Relaxed structures from a DFT study of F on O's site next to a vacancy of Hf in HfO2 (P21/c)

They can include metastable forms and reference structures, such as a clean host or a free molecule. Learned potentials proposed many of the starting structures, and made any amorphous part.

A periodic cell (FHf47O95, charge -3), relaxed in HSE06:
143
Lattice="-4.2463 10.3485 -5.2284 4.2463 10.3485 5.2284 11.134 -5.1742 -5.2284" pbc="T T T"
Hf 7.728 7.532 -8.947
O 6.127 6.56 -8.099
O 6.594 3.801 -7.884
O 6.714 9.098 -7.728
O 8.526 1.693 -7.06
O 3.386 6.883 -7.048
F 8.552 6.959 -7.039
Hf 5.16 2.866 -6.751
Hf -0.003 7.985 -6.762
Hf 5.177 7.886 -6.736
Hf 7.339 0.21 -6.333
Hf 2.21 5.393 -6.309
Hf 2.242 10.547 -6.316
Hf 7.338 10.57 -6.32
O 9.06 -0.897 -6.024
O 3.887 4.303 -6.027
O 9.198 4.277 -6.039
O 3.946 9.448 -6.02
O -1.176 9.496 -6.041
O 9.066 9.468 -6.025
O 10.924 -3.845 -5.39
O 5.77 1.261 -5.368
O 0.614 6.51 -5.356
O 5.769 11.684 -5.351
O 10.891 1.327 -5.34
O 10.906 6.535 -5.35
O 0.658 11.676 -5.345
O 10.894 11.706 -5.333
O 5.553 6.638 -5.181
O 1.124 9.009 -5.121
O 6.3 9.06 -5.123
O 6.092 3.707 -5.044
O 8.086 0.878 -4.446
O 2.901 6.017 -4.414
O -2.17 11.229 -4.413
O 2.962 11.208 -4.422
O 8.104 11.263 -4.446
Hf 9.641 4.976 -4.255
O 8.098 6.132 -4.262
Hf 4.731 4.985 -4.19
Hf 4.69 10.113 -4.157
Hf 9.785 -0.221 -4.129
Hf -0.46 10.128 -4.138
Hf 9.793 10.132 -4.125
Hf 9.826 15.313 -4.101
Hf 6.875 2.369 -3.721
Hf 12.013 2.401 -3.703
Hf 1.777 7.533 -3.704
Hf 6.871 7.516 -3.723
Hf 12.014 7.523 -3.693
Hf 1.775 12.702 -3.707
Hf 6.907 12.732 -3.692
Hf 11.994 12.767 -3.679
O -1.608 8.6 -3.46
O 8.583 -1.668 -3.4
O 8.596 3.439 -3.408
O 3.478 3.487 -3.385
O 3.492 8.627 -3.41
O 8.6 8.685 -3.384
O -1.642 13.812 -3.388
O 3.482 13.796 -3.427
O 8.508 13.908 -3.381
O 5.32 1.258 -2.735
O 10.451 1.252 -2.727
O 0.234 6.399 -2.744
O 5.318 6.415 -2.654
O 10.477 6.436 -2.715
O 0.186 11.613 -2.728
O 5.324 11.613 -2.738
O 10.446 11.558 -2.721
O 5.319 16.789 -2.736
O 5.802 -1.247 -2.505
O 0.677 3.908 -2.487
O 5.816 3.919 -2.464
O 10.93 3.895 -2.488
O 0.689 9.101 -2.521
O 5.787 9.115 -2.498
O 10.952 9.071 -2.505
O 0.685 14.272 -2.482
O 5.768 14.276 -2.494
O 2.526 1.718 -1.812
O 7.643 1.699 -1.801
O 12.786 1.71 -1.822
O 2.514 6.898 -1.798
O 12.801 6.85 -1.835
O 2.504 12.059 -1.82
O 7.655 12.062 -1.823
O 2.511 17.26 -1.802
O 7.598 6.937 -1.737
Hf -0.892 2.798 -1.539
Hf 4.241 2.818 -1.534
Hf 9.354 2.811 -1.537
Hf -0.906 8.002 -1.522
Hf 4.246 7.976 -1.528
Hf 9.349 7.959 -1.539
Hf 4.223 13.142 -1.533
Hf -0.837 13.193 -1.518
Hf 1.341 0.215 -1.1
Hf 1.328 5.402 -1.085
Hf 6.45 5.4 -1.073
Hf 11.577 5.378 -1.097
Hf 1.316 10.537 -1.073
Hf 6.479 10.578 -1.102
Hf 1.34 15.766 -1.063
O 3.039 4.298 -0.78
O 8.169 4.306 -0.798
O 13.297 4.283 -0.781
O 3.073 9.493 -0.813
O 8.177 9.477 -0.793
O 3.046 14.651 -0.816
O 4.874 6.511 -0.081
O 9.995 6.484 -0.118
O 4.901 11.679 -0.131
O 0.234 3.83 0.122
O 5.348 3.843 0.137
O 10.474 3.844 0.116
O 0.367 9.009 0.113
O 5.375 9.014 0.111
O 10.489 8.987 0.103
O 0.244 14.205 0.116
O 5.343 14.184 0.117
O 0.268 19.391 0.062
O 7.185 6.029 0.836
O 2.071 6.057 0.802
O 12.324 6.07 0.771
O 2.099 11.238 0.786
O 7.209 11.228 0.8
O 2.07 16.378 0.8
Hf 3.772 4.958 1.1
Hf 8.919 4.961 1.088
Hf 3.805 10.14 1.071
Hf 8.933 10.134 1.07
Hf 3.784 15.31 1.087
Hf 6.015 7.549 1.53
Hf 11.168 7.541 1.525
Hf 6.045 12.739 1.529
O 2.628 8.646 1.816
O 7.737 8.633 1.806
O 2.608 13.807 1.812
O 4.449 6.428 2.514
O 4.467 11.604 2.477
O 4.939 9.098 2.71
Hf 3.352 7.993 3.703

A periodic cell (FHf47O95, charge -3), relaxed in DD-r2SCAN (22% exact exchange):
143
Lattice="-4.2408 10.328 -5.2028 4.2408 10.328 5.2028 11.0645 -5.164 -5.2028" pbc="T T T"
Hf 7.663 7.517 -8.898
O 6.069 6.544 -8.048
O 6.547 3.801 -7.841
O 6.663 9.083 -7.693
O 8.448 1.714 -7.002
O 3.333 6.891 -6.996
F 8.469 6.969 -6.979
Hf 5.119 2.858 -6.717
Hf 5.13 7.873 -6.702
Hf -0.023 7.966 -6.726
Hf 7.282 0.208 -6.3
Hf 2.18 5.38 -6.275
Hf 2.208 10.525 -6.284
Hf 7.281 10.546 -6.287
O 9.012 -0.873 -6.012
O 3.864 4.313 -6.013
O 9.16 4.31 -6.034
O -1.174 9.497 -6.028
O 3.92 9.45 -6.005
O 9.016 9.468 -6.01
O 10.848 -3.837 -5.356
O 5.72 1.263 -5.334
O 10.814 1.327 -5.307
O 0.59 6.5 -5.322
O 10.827 6.526 -5.313
O 0.63 11.656 -5.311
O 5.717 11.664 -5.317
O 10.817 11.684 -5.301
O 5.508 6.63 -5.155
O 1.109 8.99 -5.099
O 6.257 9.041 -5.1
O 6.059 3.701 -5.025
O 8.017 0.854 -4.404
O 2.866 5.989 -4.375
O -2.184 11.19 -4.374
O 2.918 11.167 -4.38
O 8.036 11.219 -4.403
Hf 4.703 4.978 -4.17
Hf 9.582 4.97 -4.23
O 8.007 6.071 -4.19
Hf 9.727 -0.216 -4.108
Hf -0.469 10.111 -4.115
Hf 4.654 10.098 -4.134
Hf 9.734 10.116 -4.103
Hf 9.769 15.287 -4.078
Hf 6.83 2.368 -3.703
Hf 11.941 2.398 -3.682
Hf 1.756 7.521 -3.684
Hf 6.82 7.506 -3.7
Hf 11.941 7.513 -3.674
Hf 1.752 12.682 -3.687
Hf 6.859 12.71 -3.671
Hf 11.925 12.746 -3.66
O -1.595 8.563 -3.46
O 8.543 -1.682 -3.4
O 8.567 3.4 -3.414
O 3.464 3.464 -3.384
O 3.476 8.593 -3.407
O 8.562 8.64 -3.388
O 3.469 13.748 -3.428
O -1.633 13.765 -3.384
O 8.473 13.858 -3.384
O 10.386 1.248 -2.705
O 5.279 1.254 -2.714
O 0.216 6.387 -2.721
O 10.408 6.423 -2.698
O 10.38 11.538 -2.702
O 0.169 11.588 -2.706
O 5.28 11.588 -2.717
O 5.277 16.753 -2.715
O 5.275 6.401 -2.636
O 5.771 -1.242 -2.497
O 0.672 3.904 -2.479
O 5.787 3.914 -2.457
O 10.874 3.893 -2.48
O 0.685 9.085 -2.512
O 5.756 9.099 -2.49
O 10.894 9.058 -2.496
O 0.679 14.246 -2.475
O 5.739 14.25 -2.485
O 2.493 1.736 -1.785
O 7.584 1.719 -1.77
O 12.703 1.727 -1.792
O 2.482 6.902 -1.769
O 12.716 6.86 -1.807
O 2.471 12.057 -1.79
O 7.596 12.058 -1.794
O 2.478 17.247 -1.773
O 7.534 6.955 -1.697
Hf -0.891 2.789 -1.529
Hf 4.216 2.811 -1.525
Hf 9.305 2.802 -1.528
Hf 9.297 7.941 -1.528
Hf -0.907 7.99 -1.511
Hf 4.219 7.958 -1.517
Hf 4.198 13.114 -1.523
Hf -0.838 13.162 -1.508
Hf 1.329 0.213 -1.095
Hf 1.313 5.389 -1.077
Hf 6.413 5.387 -1.069
Hf 11.515 5.365 -1.09
Hf 1.302 10.514 -1.067
Hf 6.441 10.555 -1.095
Hf 1.328 15.732 -1.058
O 3.033 4.308 -0.79
O 8.142 4.322 -0.815
O 13.244 4.296 -0.794
O 3.066 9.495 -0.824
O 8.15 9.483 -0.808
O 3.042 14.644 -0.828
O 4.841 6.501 -0.074
O 9.939 6.475 -0.11
O 4.869 11.66 -0.122
O 0.238 3.82 0.118
O 5.328 3.835 0.131
O 10.428 3.835 0.112
O 0.368 8.986 0.111
O 5.353 8.995 0.107
O 10.443 8.968 0.099
O 0.248 14.175 0.111
O 5.323 14.156 0.113
O 0.272 19.349 0.06
O 2.048 6.025 0.819
O 12.253 6.039 0.787
O 2.075 11.196 0.802
O 7.16 11.186 0.816
O 2.046 16.326 0.816
O 7.135 5.994 0.853
Hf 3.757 4.951 1.096
Hf 8.878 4.955 1.085
Hf 3.789 10.123 1.068
Hf 8.893 10.118 1.067
Hf 3.769 15.284 1.084
Hf 5.989 7.537 1.522
Hf 11.114 7.53 1.519
Hf 6.017 12.718 1.522
O 2.633 8.608 1.791
O 7.718 8.594 1.78
O 2.614 13.76 1.787
O 4.428 6.414 2.508
O 4.445 11.58 2.472
O 4.928 9.083 2.694
Hf 3.347 7.974 3.687

A periodic cell (FHf47O95, charge -3), relaxed in r2SCAN:
143
Lattice="-4.2421 10.3633 -5.2226 4.2421 10.3633 5.2226 11.0983 -5.1817 -5.2226" pbc="T T T"
Hf 7.694 7.539 -8.933
O 6.096 6.563 -8.076
O 6.581 3.817 -7.864
O 6.694 9.114 -7.72
O 8.48 1.72 -7.027
O 3.355 6.914 -7.02
F 8.503 6.988 -7.004
Hf 5.144 2.873 -6.741
Hf 5.156 7.902 -6.725
Hf -0.01 7.999 -6.75
Hf 7.307 0.214 -6.326
Hf 2.194 5.404 -6.301
Hf 2.223 10.565 -6.309
Hf 7.306 10.587 -6.314
O 9.179 4.322 -6.055
O -1.17 9.529 -6.052
O 9.041 -0.875 -6.037
O 3.883 4.329 -6.039
O 3.937 9.482 -6.031
O 9.045 9.501 -6.035
O 10.877 -3.849 -5.377
O 5.738 1.27 -5.357
O 10.843 1.333 -5.329
O 0.597 6.523 -5.344
O 10.857 6.548 -5.336
O 0.637 11.697 -5.334
O 5.736 11.704 -5.34
O 10.847 11.726 -5.322
O 5.527 6.648 -5.179
O 1.123 9.02 -5.116
O 6.283 9.069 -5.118
O 6.09 3.718 -5.044
O 8.044 0.857 -4.418
O 2.882 6.01 -4.39
O -2.181 11.228 -4.388
O 2.934 11.205 -4.395
O 8.063 11.256 -4.418
Hf 4.723 4.991 -4.183
Hf 9.61 4.982 -4.245
O 8.034 6.095 -4.217
Hf 9.757 -0.223 -4.122
Hf -0.462 10.142 -4.13
Hf 4.673 10.127 -4.148
Hf 9.764 10.144 -4.117
Hf 9.801 15.336 -4.091
Hf 6.849 2.37 -3.718
Hf 11.972 2.402 -3.699
Hf 1.764 7.542 -3.7
Hf 6.84 7.527 -3.716
Hf 11.972 7.534 -3.689
Hf 1.761 12.72 -3.703
Hf 6.88 12.748 -3.687
Hf 11.955 12.786 -3.676
O -1.598 8.596 -3.473
O 8.567 -1.69 -3.416
O 8.587 3.414 -3.427
O 3.476 3.475 -3.4
O 3.488 8.622 -3.422
O 8.586 8.669 -3.404
O -1.633 13.813 -3.399
O 3.48 13.796 -3.443
O 8.499 13.904 -3.4
O 5.292 1.258 -2.727
O 10.41 1.251 -2.718
O 0.218 6.408 -2.735
O 10.433 6.444 -2.711
O 0.171 11.627 -2.719
O 5.294 11.627 -2.73
O 10.403 11.577 -2.714
O 5.29 16.81 -2.727
O 5.288 6.423 -2.649
O 5.792 -1.245 -2.504
O 0.681 3.918 -2.486
O 5.807 3.929 -2.466
O 10.906 3.907 -2.489
O 0.693 9.117 -2.519
O 5.778 9.131 -2.497
O 10.927 9.091 -2.503
O 0.688 14.295 -2.482
O 5.76 14.299 -2.492
O 2.504 1.742 -1.789
O 7.606 1.725 -1.775
O 12.736 1.733 -1.796
O 2.493 6.926 -1.775
O 12.749 6.884 -1.81
O 2.482 12.097 -1.795
O 7.618 12.1 -1.799
O 2.489 17.306 -1.779
O 7.559 6.973 -1.707
Hf -0.889 2.805 -1.533
Hf 4.23 2.825 -1.529
Hf 9.331 2.817 -1.532
Hf -0.906 8.023 -1.515
Hf 4.233 7.99 -1.521
Hf 9.324 7.973 -1.532
Hf -0.836 13.213 -1.513
Hf 4.212 13.164 -1.527
Hf 1.332 0.218 -1.1
Hf 1.316 5.413 -1.083
Hf 6.428 5.41 -1.073
Hf 11.541 5.388 -1.097
Hf 1.305 10.555 -1.073
Hf 6.456 10.597 -1.101
Hf 1.331 15.791 -1.063
O 3.04 4.324 -0.795
O 8.159 4.335 -0.818
O 13.274 4.312 -0.799
O 3.072 9.528 -0.83
O 8.167 9.514 -0.813
O 3.048 14.694 -0.833
O 4.849 6.524 -0.077
O 9.959 6.498 -0.113
O 4.877 11.7 -0.124
O 0.242 3.832 0.121
O 5.343 3.848 0.134
O 10.456 3.848 0.114
O 0.371 9.017 0.111
O 5.368 9.025 0.11
O 10.47 8.999 0.101
O 0.253 14.223 0.114
O 5.339 14.204 0.116
O 0.276 19.416 0.064
O 2.053 6.047 0.824
O 12.281 6.058 0.794
O 2.079 11.234 0.808
O 7.177 11.225 0.821
O 2.051 16.383 0.822
O 7.153 6.016 0.857
Hf 3.765 4.963 1.102
Hf 8.899 4.967 1.091
Hf 8.913 10.148 1.073
Hf 3.797 10.153 1.074
Hf 3.777 15.331 1.09
Hf 5.998 7.558 1.527
Hf 11.136 7.551 1.523
Hf 6.027 12.757 1.527
O 2.634 8.637 1.796
O 7.73 8.625 1.785
O 2.616 13.807 1.792
O 4.43 6.435 2.516
O 4.447 11.618 2.48
O 4.938 9.114 2.707
Hf 3.35 8.007 3.703
